Relaxed surfaces of Li2Ni7Co12 (P3m1)

Miller indices refer to the conventional cell with roughly a = 2.5 Å, c = 42.9 Å. A slab's termination, or an adsorbate's site, needn't be the most stable one. Unless it was free, the lattice is the bulk crystal's, which may come from another functional.

A (10-15) slab (60 Co, 10 Li and 35 Ni atoms, net moment 134.5 μB), relaxed in r2SCAN with the first 63 atoms held:
105
Lattice="2.4795 0 0 1.2397 44.1795 0 0 0 29.405" pbc="T T F"
Ni 1.24 1.744 11.33
Co 2.479 16.226 11.269
Ni 1.24 7.902 11.397
Co 2.479 30.482 11.889
Co 1.24 22.232 12.035
Co 1.24 28.412 12.108
Ni 2.479 13.909 12.164
Ni 2.479 20.089 12.236
Li 2.479 43.54 12.209
Co 1.24 5.586 12.292
Co 1.24 11.766 12.365
Co 2.479 3.521 12.513
Co 2.479 34.418 12.875
Ni 1.24 26.096 13.003
Li 2.479 40.647 12.959
Co 2.479 17.773 13.132
Ni 1.24 32.277 13.076
Co 2.479 23.953 13.204
Co 1.24 9.523 13.279
Ni 2.479 1.222 13.413
Co 1.24 15.704 13.351
Ni 2.479 7.38 13.48
Ni 2.479 38.259 13.837
Co 1.24 29.96 13.971
Co 1.24 36.138 14.043
Co 2.479 21.71 14.118
Ni 1.24 13.387 14.247
Co 2.479 27.89 14.191
Ni 1.24 19.567 14.319
Li 1.24 43.018 14.291
Co 2.479 5.064 14.375
Co 2.479 11.245 14.448
Co 1.24 2.999 14.596
Co 1.24 33.896 14.958
Li 1.24 40.125 15.042
Ni 2.479 25.574 15.086
Co 1.24 17.251 15.215
Ni 2.479 31.755 15.159
Co 1.24 23.431 15.287
Co 2.479 9.001 15.362
Co 2.479 15.182 15.434
Ni 1.24 0.7 15.496
Ni 1.24 6.858 15.563
Ni 1.24 37.737 15.92
Co 2.479 29.438 16.054
Co 2.479 35.616 16.126
Co 1.24 21.188 16.201
Ni 2.479 12.865 16.33
Co 1.24 27.369 16.274
Ni 2.479 19.046 16.402
Li 2.479 42.497 16.374
Co 1.24 4.542 16.458
Co 1.24 10.723 16.531
Co 2.479 2.477 16.679
Co 2.479 33.374 17.04
Li 2.479 39.603 17.125
Ni 1.24 25.052 17.169
Ni 1.24 31.234 17.242
Co 2.479 16.729 17.298
Co 2.479 22.909 17.37
Co 1.24 14.66 17.517
Ni 2.479 37.215 18.003
Co 1.24 28.916 18.137
Co 2.479 11.056 7.095
Ni 1.24 3.057 7.277
Ni 1.24 8.988 7.328
Li 1.24 0.72 7.382
Ni 2.479 14.924 8.133
Co 1.24 6.719 8.181
Co 1.24 12.826 8.203
Co 2.479 4.688 8.375
Co 1.24 10.59 9.105
Co 2.479 18.824 9.063
Ni 2.479 2.241 9.161
Co 1.24 16.743 9.184
Ni 2.479 8.44 9.356
Li 1.24 44.139 9.852
Co 2.479 22.704 10.039
Ni 1.24 14.421 10.124
Co 2.479 6.124 10.229
Ni 1.24 20.613 10.155
Co 2.479 12.29 10.287
Co 1.24 4.036 10.408
Co 1.24 18.296 11.044
Ni 2.479 26.6 11.02
Co 1.24 24.49 11.115
Co 2.479 10.05 11.206
Co 1.24 35.102 18.225
Co 2.479 20.649 18.289
Ni 1.24 18.54 18.387
Co 2.479 26.838 18.357
Co 1.24 32.828 19.102
Ni 2.479 24.519 19.248
Ni 2.479 30.695 19.276
Co 1.24 22.43 19.367
Li 1.24 38.957 19.498
Co 2.479 28.368 20.212
Ni 1.24 36.667 20.155
Co 1.24 26.298 20.343
Co 2.479 34.491 20.282
Co 2.479 32.238 21.171
Ni 1.24 30.157 21.276
Li 2.479 38.236 21.999
Ni 2.479 35.928 22.137
Co 1.24 33.921 22.321
